Relaxed structures from a DFT study of the coincidence interface of Si-terminated CoSi2(111) with Si-terminated 3C-SiC(111)

They can include metastable forms and reference structures, such as a clean host or a free molecule. Learned potentials proposed many of the starting structures, and made any amorphous part.

A slab (C52Co27Si106), relaxed in r2SCAN with the first 26 atoms held:
185
Lattice="11.2757 0 0 -5.6379 9.765 0 0 0 30.3442" pbc="T T F"
Si 0.004 0 23.715
Si 3.04 0.751 23.715
Si 6.075 1.503 23.715
Si 9.111 2.254 23.715
Si 0.871 3.005 23.715
Si 3.907 3.756 23.715
Si 6.943 4.507 23.715
Si -1.297 5.258 23.715
Si 1.739 6.01 23.715
Si 4.774 6.761 23.715
Si -3.466 7.512 23.715
Si -0.43 8.263 23.715
Si 2.606 9.014 23.715
C 9.545 0.501 24.344
C 1.305 1.252 24.344
C 4.341 2.003 24.344
C 7.376 2.755 24.344
C -0.863 3.506 24.344
C 2.172 4.257 24.344
C 5.208 5.008 24.344
C -3.032 5.759 24.344
C 0.004 6.51 24.344
C 3.04 7.261 24.344
C 6.075 8.013 24.344
C -2.165 8.764 24.344
C 0.871 9.515 24.344
Si -0.001 2.158 6.514
Si 3.745 2.167 6.518
Si 7.533 2.156 6.518
Si -1.869 5.429 6.476
Si 1.877 5.43 6.476
Si 5.648 5.442 6.518
Si -3.763 8.69 6.514
Si 0.003 8.673 6.476
Si 3.775 8.682 6.514
Co 1.87 1.086 7.216
Co 5.632 1.071 7.174
Co 9.406 1.073 7.216
Co 0.004 4.34 7.152
Co 7.538 4.339 7.174
Co 3.755 4.356 7.174
Co -1.876 7.595 7.152
Co 1.883 7.596 7.152
Co 5.649 7.607 7.216
Si 5.642 3.255 7.923
Si -1.861 3.251 7.991
Si 1.881 3.263 7.985
Si -3.747 6.509 7.985
Si 0.004 6.51 7.971
Si 3.759 6.524 7.991
Si -1.886 9.755 7.991
Si 1.878 9.76 7.985
Si 0.004 0 8.055
Si 5.619 1.053 9.447
Si 7.56 4.337 9.447
Si 0.019 4.357 9.427
Si 3.745 4.376 9.447
Si -1.868 7.574 9.427
Si 1.861 7.6 9.427
Si 1.865 1.084 9.495
Si 9.41 1.07 9.495
Si 5.65 7.612 9.495
Co 5.642 3.255 10.206
Co -1.816 3.255 10.305
Co 1.876 3.285 10.299
Co -3.725 6.502 10.299
Co 0.004 6.51 10.288
Co 3.733 6.562 10.305
Co -1.906 9.714 10.305
Co 1.861 9.744 10.299
Co 0.004 0 10.412
Si 3.769 2.161 10.935
Si 7.525 2.181 10.935
Si 5.63 5.424 10.935
Si -1.856 5.412 11.106
Si 1.884 5.449 11.106
Si -0.017 8.67 11.106
Si 0.048 2.166 11.166
Si -3.78 8.645 11.166
Si 3.744 8.721 11.166
Si 5.642 3.255 12.487
Si -1.772 3.255 12.581
Si 1.921 3.327 12.568
Si -3.712 6.442 12.568
Si 0.004 6.51 12.552
Si 3.711 6.6 12.581
Si -1.928 9.676 12.581
Si 1.803 9.762 12.568
Si 0.004 0 12.719
Co 3.761 2.126 13.143
Co 7.56 2.191 13.143
Co 5.604 5.448 13.143
Co -1.786 5.372 13.522
Co 1.885 5.529 13.522
Co -0.087 8.63 13.522
Co 0.195 2.185 13.621
Co -3.838 8.508 13.621
Co 3.655 8.839 13.621
Si 5.676 1.139 13.884
Si 3.791 4.284 13.884
Si 7.458 4.343 13.884
Si 2.052 0.97 14.03
Si 9.416 1.289 14.03
Si 0.092 4.351 13.962
Si -1.91 7.514 13.962
Si 5.457 7.507 14.03
Si 1.83 7.666 13.962
Si -1.355 5.29 16.02
Si 1.741 5.944 16.02
Si -0.374 8.298 16.02
Si 0.768 2.949 16.086
Si -3.462 7.629 16.086
Si 2.706 8.953 16.086
Si 3.011 0.797 16.209
Si 6.066 1.493 16.185
Si 9.086 2.207 16.209
Si 3.903 3.77 16.185
Si 6.956 4.504 16.185
Si 4.828 6.763 16.209
Si 0.004 0 16.392
C 2.129 4.2 16.728
C -3.059 5.825 16.728
C 0.004 6.51 16.67
C 0.942 9.505 16.728
C 4.334 2.022 16.797
C 7.364 2.739 16.797
C -0.925 3.513 16.757
C 5.228 5.005 16.797
C 3.064 7.204 16.757
C -2.128 8.814 16.757
C 9.556 0.472 16.856
C 1.275 1.257 16.856
C 6.095 8.036 16.856
Si 2.149 4.242 18.643
Si -3.033 5.787 18.643
Si 0.004 6.51 18.595
Si 0.896 9.502 18.643
Si 9.542 0.489 18.743
Si 1.296 1.261 18.743
Si 4.341 2.009 18.69
Si 7.371 2.752 18.69
Si -0.887 3.518 18.657
Si 5.213 5.005 18.69
Si 3.04 7.235 18.657
Si 6.087 8.016 18.743
Si -2.142 8.778 18.657
C 4.796 0.254 19.272
C 7.807 0.998 19.3
C -0.443 1.765 19.311
C 2.604 2.509 19.3
C 5.642 3.255 19.301
C 8.664 4.023 19.272
C 0.425 4.762 19.254
C 3.466 5.489 19.272
C 6.514 6.26 19.3
C -1.721 7.019 19.254
C 1.307 7.749 19.254
C 4.337 8.496 19.311
C -3.882 9.27 19.311
Si 4.784 0.249 21.182
Si 7.806 0.999 21.2
Si -0.436 1.762 21.207
Si 2.606 2.509 21.2
Si 5.642 3.255 21.199
Si 8.674 4.015 21.182
Si 0.433 4.763 21.17
Si 3.468 5.501 21.182
Si 6.513 6.258 21.2
Si -1.724 7.012 21.17
Si 1.302 7.756 21.17
Si 4.336 8.503 21.207
Si -3.888 9.266 21.207
C 0.004 0 21.785
C 3.049 0.755 21.785
C 6.075 1.503 21.787
C 9.104 2.26 21.785
C 0.869 3.013 21.783
C 3.907 3.756 21.787
C 6.943 4.507 21.787
C -1.298 5.262 21.773
C 1.736 6.008 21.773
C 4.773 6.751 21.785
C -3.458 7.51 21.783
C -0.427 8.262 21.773
C 2.6 9.009 21.783

A slab (C52Co27Si106), relaxed in r2SCAN with the first 26 atoms held:
185
Lattice="11.2757 0 0 -5.6379 9.765 0 0 0 30.3442" pbc="T T F"
Si 0 0.002 23.715
Si 3.035 0.753 23.715
Si 6.071 1.504 23.715
Si 9.107 2.256 23.715
Si 0.867 3.007 23.715
Si 3.903 3.758 23.715
Si 6.938 4.509 23.715
Si -1.301 5.26 23.715
Si 1.734 6.011 23.715
Si 4.77 6.763 23.715
Si -3.47 7.514 23.715
Si -0.434 8.265 23.715
Si 2.602 9.016 23.715
C 4.77 0.253 24.344
C 7.806 1.004 24.344
C -0.434 1.755 24.344
C 2.602 2.506 24.344
C 5.637 3.257 24.344
C 8.673 4.008 24.344
C 0.433 4.759 24.344
C 3.469 5.511 24.344
C 6.505 6.262 24.344
C -1.735 7.013 24.344
C 1.301 7.764 24.344
C 4.336 8.515 24.344
C -3.904 9.266 24.344
Si -1.162 2.495 6.488
Si 2.602 2.506 6.514
Si 6.354 2.51 6.488
Si -3.036 5.761 6.49
Si 0.722 5.754 6.488
Si 4.474 5.771 6.488
Si -4.909 9.019 6.488
Si -1.145 9.017 6.488
Si 2.602 9.016 6.473
Co 0.717 1.422 7.179
Co 4.483 1.416 7.179
Co 8.229 1.416 7.152
Co -1.168 4.664 7.163
Co 2.605 4.68 7.179
Co 6.355 4.692 7.163
Co -3.02 7.927 7.163
Co 0.731 7.925 7.152
Co 4.482 7.942 7.152
Si 2.599 0.333 7.962
Si 6.359 0.326 7.98
Si 10.11 0.342 7.98
Si 0.721 3.595 7.962
Si 4.485 3.59 7.962
Si 8.224 3.583 7.964
Si -1.142 6.837 7.964
Si 2.611 6.85 7.98
Si 6.36 6.863 7.964
Si 8.216 1.406 9.432
Si -1.19 4.654 9.434
Si 6.358 4.716 9.434
Si -3.001 7.914 9.434
Si 0.747 7.918 9.432
Si 4.48 7.958 9.432
Si 0.693 1.427 9.454
Si 4.49 1.393 9.454
Si 2.621 4.698 9.454
Co 2.575 0.301 10.272
Co 6.361 0.299 10.297
Co 10.086 0.354 10.297
Co 0.705 3.631 10.272
Co 4.524 3.585 10.272
Co 8.188 3.566 10.277
Co -1.109 6.814 10.277
Co 2.634 6.865 10.297
Co 6.364 6.903 10.277
Si 2.602 2.506 10.874
Si -3.036 5.761 10.941
Si 6.341 2.443 11.125
Si -1.171 2.537 11.061
Si 0.786 5.776 11.125
Si 4.515 5.758 11.061
Si -1.176 8.988 11.061
Si -4.96 9.064 11.125
Si 2.602 9.016 11.151
Si 6.331 0.246 12.564
Si 2.537 0.279 12.558
Si 10.055 0.406 12.564
Si 8.149 3.527 12.554
Si 4.563 3.564 12.558
Si 0.705 3.676 12.558
Si -1.057 6.8 12.554
Si 2.694 6.866 12.564
Si 6.35 6.956 12.554
Co 2.602 2.506 13.05
Co -3.036 5.761 13.151
Co -1.219 2.583 13.362
Co 4.578 5.776 13.362
Co -1.192 8.924 13.362
Co 6.26 2.28 13.577
Co 0.969 5.787 13.577
Co 2.602 9.016 13.587
Co -5.061 9.216 13.577
Si 6.437 4.6 13.907
Si -1.13 4.78 13.907
Si -3.14 7.902 13.907
Si 4.244 1.325 14.026
Si 8.257 1.449 14.006
Si 0.758 1.674 14.026
Si 2.803 4.518 14.026
Si 0.69 7.932 14.006
Si 4.496 7.902 14.006
Si 2.602 9.016 16.02
Si 6.082 1.604 16.056
Si 1.642 5.971 16.056
Si -5.557 9.707 16.056
Si 3.144 0.823 16.201
Si 9.135 2.228 16.17
Si 0.873 2.877 16.201
Si 3.788 3.818 16.201
Si 6.893 4.535 16.194
Si -1.302 5.208 16.194
Si 4.732 6.752 16.17
Si -3.425 7.54 16.194
Si -0.424 8.303 16.17
C 4.844 0.283 16.801
C 7.789 0.998 16.755
C -0.445 1.676 16.801
C 5.571 3.304 16.773
C 8.639 3.983 16.76
C 0.426 4.678 16.773
C 3.406 5.559 16.801
C 6.5 6.304 16.76
C -1.696 6.996 16.76
C 1.314 7.753 16.755
C 4.34 8.533 16.755
C -3.829 9.301 16.773
C 2.602 2.506 16.861
Si 4.803 0.261 18.688
Si 7.796 0.995 18.659
Si -0.443 1.722 18.688
Si 2.602 2.506 18.726
Si 5.61 3.269 18.674
Si 8.658 3.993 18.669
Si 0.437 4.73 18.674
Si 3.445 5.535 18.688
Si 6.499 6.283 18.669
Si -1.714 7.007 18.669
Si 1.313 7.76 18.659
Si 4.334 8.528 18.659
Si -3.88 9.284 18.674
C 9.526 0.497 19.295
C 1.298 1.251 19.309
C 4.34 2.005 19.309
C 7.353 2.752 19.274
C -0.878 3.489 19.279
C 2.166 4.262 19.309
C 5.193 5.028 19.279
C -3.036 5.761 19.266
C 0.013 6.498 19.274
C 3.037 7.279 19.295
C 6.077 8.033 19.274
C -2.148 8.766 19.279
C 0.88 9.507 19.295
Si 9.534 0.5 21.193
Si 1.298 1.251 21.203
Si 4.34 2.005 21.203
Si 7.365 2.755 21.183
Si -0.873 3.502 21.186
Si 2.167 4.262 21.203
Si 5.202 5.017 21.186
Si -3.036 5.761 21.179
Si 0.005 6.507 21.183
Si 3.036 7.271 21.193
Si 6.073 8.021 21.183
Si -2.162 8.764 21.186
Si 0.873 9.512 21.193
C 11.271 0.002 21.787
C 3.037 0.75 21.787
C 6.073 1.501 21.787
C 9.1 2.254 21.781
C 0.863 3.007 21.787
C 3.905 3.761 21.787
C 6.937 4.51 21.775
C -1.302 5.258 21.775
C 1.737 6.015 21.787
C 4.772 6.769 21.781
C -3.468 7.514 21.775
C -0.43 8.26 21.781
C 2.602 9.016 21.794

A slab (C52Co27Si106), relaxed in r2SCAN with the first 26 atoms held:
185
Lattice="11.2757 0 0 -5.6379 9.765 0 0 0 30.3442" pbc="T T F"
Si 11.272 0.001 23.715
Si 3.032 0.752 23.715
Si 6.068 1.503 23.715
Si 9.104 2.255 23.715
Si 0.864 3.006 23.715
Si 3.9 3.757 23.715
Si 6.935 4.508 23.715
Si -1.304 5.259 23.715
Si 1.731 6.01 23.715
Si 4.767 6.761 23.715
Si -3.473 7.513 23.715
Si -0.437 8.264 23.715
Si 2.599 9.015 23.715
C 4.767 0.251 24.344
C 7.803 1.003 24.344
C -0.437 1.754 24.344
C 2.599 2.505 24.344
C 5.634 3.256 24.344
C 8.67 4.007 24.344
C 0.43 4.758 24.344
C 3.466 5.51 24.344
C 6.502 6.261 24.344
C -1.738 7.012 24.344
C 1.298 7.763 24.344
C 4.333 8.514 24.344
C -3.907 9.265 24.344
Si -0.007 2.158 6.532
Si 3.734 2.168 6.529
Si 7.526 2.154 6.529
Si -1.874 5.43 6.491
Si 1.869 5.431 6.491
Si 5.642 5.445 6.529
Si -3.771 8.691 6.532
Si -0.005 8.672 6.491
Si 3.768 8.684 6.532
Co 1.863 1.086 7.232
Co 5.623 1.073 7.18
Co 9.4 1.075 7.232
Co -0.002 4.341 7.168
Co 7.531 4.338 7.18
Co 3.749 4.358 7.18
Co -1.884 7.595 7.168
Co 1.876 7.597 7.168
Co 5.641 7.608 7.232
Si 5.634 3.256 7.935
Si -1.869 3.253 8.005
Si 1.875 3.264 7.999
Si -3.754 6.508 7.999
Si -0.003 6.511 7.987
Si 3.751 6.524 8.005
Si -1.892 9.756 8.005
Si 1.869 9.761 7.999
Si 11.272 0.001 8.072
Si 0.01 4.355 9.445
Si -1.877 7.577 9.445
Si 1.857 7.601 9.445
Si 1.859 1.087 9.511
Si 5.611 1.059 9.456
Si 9.4 1.07 9.511
Si 7.549 4.334 9.456
Si 3.743 4.375 9.456
Si 5.644 7.61 9.511
Co 5.634 3.256 10.216
Co -1.828 3.256 10.32
Co 1.875 3.288 10.309
Co -3.734 6.495 10.309
Co -0.003 6.511 10.302
Co 3.728 6.559 10.32
Co -1.91 9.719 10.32
Co 1.848 9.749 10.309
Co 11.272 0.001 10.433
Si 3.765 2.164 10.962
Si 7.515 2.183 10.962
Si 5.624 5.421 10.962
Si -1.861 5.413 11.127
Si 1.876 5.451 11.127
Si -0.026 8.669 11.127
Si 0.046 2.173 11.173
Si -3.785 8.637 11.173
Si 3.728 8.723 11.173
Si 5.634 3.256 12.493
Si 7.431 0.016 12.572
Si -1.772 3.263 12.589
Si 1.931 3.32 12.572
Si 7.542 6.432 12.572
Si -0.003 6.511 12.563
Si 3.694 6.603 12.589
Si -1.932 9.667 12.589
Si 11.272 0.001 12.737
Co 3.772 2.108 13.184
Co 7.56 2.218 13.184
Co 5.571 5.443 13.184
Co -1.795 5.381 13.545
Co 1.871 5.524 13.545
Co -0.086 8.628 13.545
Co 0.211 2.208 13.618
Co -3.837 8.477 13.618
Co 3.616 8.848 13.618
Si 5.687 1.134 13.891
Si 3.77 4.272 13.891
Si 7.446 4.362 13.891
Si 2.034 0.961 14.028
Si 9.422 1.286 14.028
Si 0.076 4.357 13.995
Si -1.908 7.52 13.995
Si 5.447 7.521 14.028
Si 1.822 7.656 13.995
Si -1.375 5.27 16.015
Si 1.757 5.944 16.015
Si -0.392 8.319 16.015
Si 0.793 2.937 16.084
Si -3.497 7.608 16.084
Si 2.693 8.988 16.084
Si 2.98 0.81 16.199
Si 6.043 1.491 16.181
Si 9.08 2.18 16.199
Si 3.901 3.784 16.181
Si 6.958 4.493 16.181
Si 4.843 6.778 16.199
Si 11.272 0.001 16.434
C 0.398 4.746 16.697
C -1.733 7.046 16.697
C 1.324 7.742 16.697
C 4.724 0.253 16.76
C 7.777 0.945 16.775
C 2.562 2.556 16.775
C 5.634 3.256 16.765
C 8.691 3.969 16.76
C 3.489 5.546 16.76
C 6.565 6.267 16.775
C -0.462 1.731 16.864
C 4.366 8.504 16.864
C -3.914 9.299 16.864
Si 0.421 4.76 18.623
Si -1.732 7.019 18.623
Si 1.301 7.754 18.623
Si 4.75 0.245 18.662
Si 7.79 0.975 18.676
Si 2.581 2.53 18.676
Si 5.634 3.256 18.669
Si 8.684 3.996 18.662
Si 3.469 5.528 18.662
Si 6.532 6.263 18.676
Si -0.442 1.754 18.752
Si 4.335 8.51 18.752
Si -3.904 9.269 18.752
C -0.003 6.511 19.238
C 9.527 0.498 19.321
C 1.3 1.264 19.321
C 4.323 2.007 19.269
C 7.372 2.745 19.269
C -0.865 3.514 19.29
C 2.156 4.279 19.266
C 5.208 5.016 19.269
C -3.017 5.757 19.266
C 3.023 7.264 19.29
C 6.077 8.006 19.321
C -2.168 8.756 19.29
C 0.85 9.498 19.266
Si 9.529 0.503 21.215
Si 1.302 1.26 21.215
Si 4.331 2.005 21.181
Si 7.369 2.753 21.181
Si -0.867 3.514 21.197
Si 2.161 4.267 21.18
Si 5.203 5.01 21.181
Si -3.029 5.758 21.18
Si -0.003 6.511 21.165
Si 3.024 7.262 21.197
Si 6.071 8.006 21.215
Si -2.167 8.757 21.197
Si 0.857 9.508 21.18
C 11.272 0.001 21.79
C 3.037 0.749 21.784
C 6.067 1.5 21.77
C 9.104 2.261 21.784
C 0.866 3.014 21.786
C 3.898 3.76 21.77
C 6.939 4.508 21.77
C -1.299 5.264 21.776
C 1.725 6.013 21.776
C 4.762 6.759 21.784
C -3.467 7.507 21.786
C -0.436 8.257 21.776
C 2.591 9.013 21.786

A slab (C52Co28Si108), relaxed in r2SCAN with the first 26 atoms held:
188
Lattice="11.2757 0 0 -5.6379 9.765 0 0 0 30.3442" pbc="T T F"
Si 0 0 23.715
Si 3.036 0.751 23.715
Si 6.072 1.502 23.715
Si 9.107 2.253 23.715
Si 0.867 3.005 23.715
Si 3.903 3.756 23.715
Si 6.939 4.507 23.715
Si -1.301 5.258 23.715
Si 1.735 6.009 23.715
Si 4.77 6.76 23.715
Si -3.469 7.512 23.715
Si -0.434 8.263 23.715
Si 2.602 9.014 23.715
C 9.541 0.501 24.344
C 1.301 1.252 24.344
C 4.337 2.003 24.344
C 7.373 2.754 24.344
C -0.867 3.505 24.344
C 2.168 4.257 24.344
C 5.204 5.008 24.344
C -3.036 5.759 24.344
C 0 6.51 24.344
C 3.036 7.261 24.344
C 6.072 8.012 24.344
C -2.168 8.764 24.344
C 0.867 9.515 24.344
Si -0.214 0.505 6.102
Si 3.504 0.511 6.108
Si 7.292 0.48 6.072
Si -2.075 3.801 6.063
Si 1.653 3.799 6.077
Si 5.377 3.799 6.082
Si -3.995 7.042 6.108
Si -0.208 7.011 6.078
Si 3.512 7.016 6.09
Co -0.204 2.69 6.74
Co 7.295 2.692 6.684
Co -0.249 9.175 6.745
Co 3.501 2.692 6.773
Co 1.653 5.943 6.765
Co -2.097 5.972 6.757
Co 5.391 5.967 6.773
Co -3.993 9.192 6.828
Co 3.547 9.172 6.774
Si 5.41 1.601 7.45
Si 9.174 1.603 7.466
Si 7.29 4.863 7.475
Si 1.643 8.111 7.546
Si 1.645 1.598 7.598
Si -0.227 4.86 7.55
Si 3.522 4.86 7.571
Si -2.115 8.117 7.617
Si 5.414 8.111 7.632
Si -0.202 2.684 9.018
Si 7.295 2.694 8.959
Si 1.643 5.944 9.048
Si -2.095 5.973 9.037
Si 5.388 5.964 9.05
Si -0.257 9.187 9.025
Si 3.552 9.165 9.048
Si 3.478 2.686 9.051
Si -3.989 9.189 9.089
Co 5.393 1.611 9.709
Co 9.193 1.591 9.734
Co 7.289 4.881 9.748
Co -0.224 4.851 9.861
Co 3.509 4.861 9.893
Co 1.634 8.117 9.857
Co 1.624 1.574 9.953
Co -2.121 8.13 9.989
Co 5.433 8.101 10.02
Si 7.275 0.524 10.536
Si -2.102 3.765 10.555
Si 5.397 3.785 10.564
Si -0.223 7.009 10.608
Si 3.492 7.029 10.61
Si -0.235 0.487 10.725
Si 3.529 0.529 10.718
Si 1.647 3.779 10.673
Si -3.968 7.039 10.749
Si 5.398 1.646 11.857
Si 9.162 1.564 11.881
Si 7.306 4.862 11.886
Si 1.619 1.544 12.203
Si -0.243 4.82 12.154
Si 3.514 4.816 12.209
Si 1.634 8.161 12.162
Si 5.457 8.099 12.336
Si -2.105 8.162 12.296
Co 3.49 7.019 12.843
Co 7.259 0.593 12.86
Co 9.104 3.715 12.891
Co 5.461 3.777 12.914
Co -0.21 7 12.85
Co 1.613 3.704 12.968
Co 3.619 0.687 13.19
Co 10.892 0.465 13.362
Co -3.849 6.954 13.433
Si -0.238 2.711 13.583
Si 1.652 5.915 13.655
Si -0.222 9.066 13.717
Si -3.965 9.185 13.711
Si -1.863 5.82 13.818
Si 5.286 6.052 13.76
Si 3.318 9.06 13.819
Si 3.483 2.962 13.965
Si 5.774 1.769 14.089
Si 8.757 1.81 14.102
Si 7.254 4.524 14.11
Co 1.615 1.575 14.588
Si 11.242 0.023 16.021
Si -3.515 7.482 15.967
Si 3.067 0.766 16.135
Si -1.342 5.332 16.132
Si 1.727 6.009 16.097
Si 4.779 6.683 16.096
Si -0.394 8.315 16.075
Si 0.864 3.04 16.172
Si 3.87 3.701 16.205
Si 2.67 8.992 16.151
Si 6.062 1.53 16.34
Si 9.073 2.217 16.319
Si 6.963 4.494 16.354
C -2.173 8.751 16.647
C 1.277 1.248 16.721
C -0.892 3.539 16.717
C 0.004 6.548 16.718
C 3.054 7.222 16.733
C 6.049 8.013 16.651
C 9.569 0.481 16.83
C 2.146 4.274 16.78
C 5.189 4.956 16.803
C -3.047 5.802 16.824
C 0.917 9.521 16.77
C 4.318 1.982 16.878
C 7.372 2.751 16.921
Si 1.301 1.259 18.644
Si 0.003 6.531 18.64
Si 6.065 8.015 18.602
Si -2.17 8.758 18.607
Si 9.561 0.482 18.705
Si 4.321 1.995 18.74
Si -0.87 3.527 18.67
Si 2.155 4.266 18.68
Si 5.19 4.995 18.704
Si -3.034 5.791 18.697
Si 3.046 7.245 18.651
Si 0.888 9.506 18.684
Si 7.374 2.752 18.783
C -3.905 9.265 19.222
C 4.773 0.232 19.273
C 7.821 0.989 19.317
C -0.427 1.766 19.266
C 2.582 2.508 19.29
C 5.627 3.25 19.333
C 8.68 4.026 19.303
C 0.424 4.775 19.268
C 3.463 5.503 19.29
C 6.494 6.27 19.268
C -1.725 7.031 19.269
C 1.315 7.756 19.269
C 4.346 8.494 19.272
Si 4.769 0.239 21.187
Si 7.811 0.992 21.213
Si -0.429 1.758 21.186
Si 2.589 2.504 21.197
Si 5.632 3.256 21.223
Si 8.681 4.017 21.207
Si 0.428 4.767 21.186
Si 3.465 5.508 21.196
Si 6.502 6.269 21.184
Si -1.73 7.024 21.182
Si 1.307 7.758 21.185
Si 4.344 8.504 21.183
Si -3.904 9.264 21.16
C 0.003 0.001 21.763
C 3.032 0.748 21.768
C 6.07 1.495 21.785
C 9.111 2.256 21.781
C 0.86 3.013 21.78
C 3.893 3.755 21.788
C 6.939 4.515 21.782
C -1.3 5.272 21.781
C 1.733 6.009 21.778
C 4.77 6.757 21.782
C -3.469 7.518 21.765
C -0.426 8.261 21.78
C 2.61 9.004 21.782

A slab (C52Co26Si104), relaxed in r2SCAN with the first 26 atoms held:
182
Lattice="11.2757 0 0 -5.6379 9.765 0 0 0 30.3442" pbc="T T F"
Si 0.002 0.002 23.715
Si 3.038 0.753 23.715
Si 6.074 1.504 23.715
Si 9.109 2.255 23.715
Si 0.869 3.006 23.715
Si 3.905 3.758 23.715
Si 6.941 4.509 23.715
Si -1.299 5.26 23.715
Si 1.737 6.011 23.715
Si 4.772 6.762 23.715
Si -3.467 7.513 23.715
Si -0.432 8.265 23.715
Si 2.604 9.016 23.715
C 9.543 0.503 24.344
C 1.303 1.254 24.344
C 4.339 2.005 24.344
C 7.375 2.756 24.344
C -0.865 3.507 24.344
C 2.17 4.258 24.344
C 5.206 5.01 24.344
C -3.034 5.761 24.344
C 0.002 6.512 24.344
C 3.038 7.263 24.344
C 6.074 8.014 24.344
C -2.166 8.765 24.344
C 0.869 9.517 24.344
Si 2.881 0.074 6.709
Si 6.608 0.082 6.724
Si 10.407 0.074 6.701
Si 0.997 3.332 6.665
Si 4.785 3.325 6.685
Si 8.514 3.365 6.719
Si -0.901 6.592 6.73
Si 2.89 6.574 6.686
Si 6.655 6.58 6.727
Co 2.887 2.262 7.324
Co 2.866 8.752 7.343
Co -0.882 2.258 7.357
Co 6.654 2.258 7.392
Co 0.99 5.499 7.354
Co 4.778 5.486 7.365
Co -4.631 8.747 7.39
Co -0.902 8.75 7.425
Co -2.759 5.519 7.452
Si 1.008 1.175 8.123
Si 8.53 1.16 8.148
Si 2.879 4.42 8.133
Si 4.751 7.666 8.133
Si 4.755 1.178 8.152
Si -0.877 4.413 8.181
Si 6.646 4.413 8.211
Si 0.99 7.664 8.158
Si -2.769 7.679 8.251
Si -0.86 2.262 9.635
Si 2.873 2.283 9.606
Si 0.975 5.476 9.618
Si 4.776 5.48 9.628
Si 2.87 8.751 9.609
Si 6.663 2.278 9.671
Si -2.739 5.509 9.712
Si -0.922 8.743 9.706
Si -4.645 8.778 9.654
Co 1.029 1.178 10.414
Co 4.741 1.207 10.443
Co 2.882 4.451 10.45
Co 8.556 1.148 10.455
Co -0.882 4.429 10.521
Co 0.982 7.624 10.479
Co 4.745 7.657 10.455
Co 6.672 4.434 10.6
Co -2.818 7.678 10.654
Si 6.626 0.09 11.036
Si 6.608 6.584 11.147
Si 10.462 0.068 11.227
Si 2.863 6.598 11.151
Si 2.891 0.109 11.266
Si 1.011 3.326 11.267
Si 8.547 3.288 11.317
Si 4.767 3.358 11.26
Si -0.945 6.582 11.344
Si 8.641 1.114 12.728
Si 1.079 1.167 12.678
Si 4.734 1.252 12.708
Si 2.865 4.466 12.694
Si 0.949 7.562 12.722
Si 4.711 7.652 12.699
Si -0.921 4.353 12.807
Si 6.864 4.378 12.917
Si -2.842 7.546 13.089
Co 6.65 0.015 13.215
Co 10.642 0 13.583
Co 2.904 0.169 13.595
Co 1.011 3.328 13.618
Co 4.731 3.575 13.601
Co 8.6 3.154 13.71
Co -0.907 6.399 13.752
Si 2.916 8.775 13.924
Si 6.557 2.142 14.044
Si 1.232 5.589 14.034
Si -0.867 8.739 13.954
Si -0.767 2.126 14.072
Si 2.932 2.334 14.066
Si 5.422 5.887 14.097
Co 7.912 5.773 14.585
Si 11.194 0.042 15.989
Si 0.907 3.038 16.044
Si -1.272 5.334 16.042
Si 3.012 0.713 16.086
Si 9.087 2.353 16.137
Si 3.981 3.696 16.108
Si -3.515 7.508 16.142
Si 6.1 1.509 16.248
Si 1.763 5.99 16.238
Si 4.808 6.69 16.211
Si -0.447 8.267 16.223
Si 2.619 8.997 16.225
Si 6.944 4.512 16.256
C 1.273 1.253 16.7
C -0.841 3.58 16.73
C -3.012 5.774 16.742
C 6.047 8.04 16.714
C 9.504 0.553 16.767
C 4.346 1.949 16.798
C 2.23 4.235 16.775
C 0.02 6.532 16.816
C 3.072 7.234 16.8
C -2.204 8.735 16.774
C 0.879 9.505 16.805
C 7.377 2.787 16.857
C 5.224 4.956 16.866
Si 1.287 1.257 18.612
Si -0.85 3.54 18.638
Si 6.066 8.034 18.639
Si 9.535 0.526 18.658
Si 4.334 1.981 18.684
Si 7.379 2.765 18.731
Si 2.194 4.239 18.667
Si 5.208 4.982 18.727
Si -3.034 5.767 18.671
Si 0.003 6.513 18.697
Si 3.053 7.249 18.697
Si -2.189 8.758 18.675
Si 0.872 9.511 18.703
C 4.766 0.232 19.294
C 7.807 1.006 19.307
C -0.435 1.775 19.255
C 2.599 2.488 19.278
C 5.636 3.235 19.325
C 8.688 4.026 19.286
C 0.453 4.762 19.283
C 3.477 5.499 19.311
C 6.508 6.271 19.271
C -1.74 7.01 19.287
C 1.314 7.759 19.301
C 4.339 8.527 19.272
C -3.915 9.275 19.268
Si 4.768 0.243 21.195
Si 7.81 1.003 21.201
Si -0.432 1.763 21.17
Si 2.598 2.497 21.182
Si 5.637 3.247 21.212
Si 8.682 4.017 21.192
Si 0.442 4.758 21.187
Si 3.472 5.506 21.203
Si 6.509 6.269 21.184
Si -1.737 7.012 21.193
Si 1.307 7.761 21.199
Si 4.342 8.521 21.182
Si -3.909 9.272 21.177
C -0.001 0.011 21.775
C 3.034 0.749 21.782
C 6.071 1.495 21.793
C 9.111 2.261 21.779
C 0.868 3.006 21.78
C 3.9 3.751 21.79
C 6.941 4.512 21.78
C -1.294 5.264 21.785
C 1.738 6.01 21.79
C 4.774 6.766 21.78
C -3.47 7.52 21.78
C -0.432 8.259 21.785
C 2.608 9.015 21.786
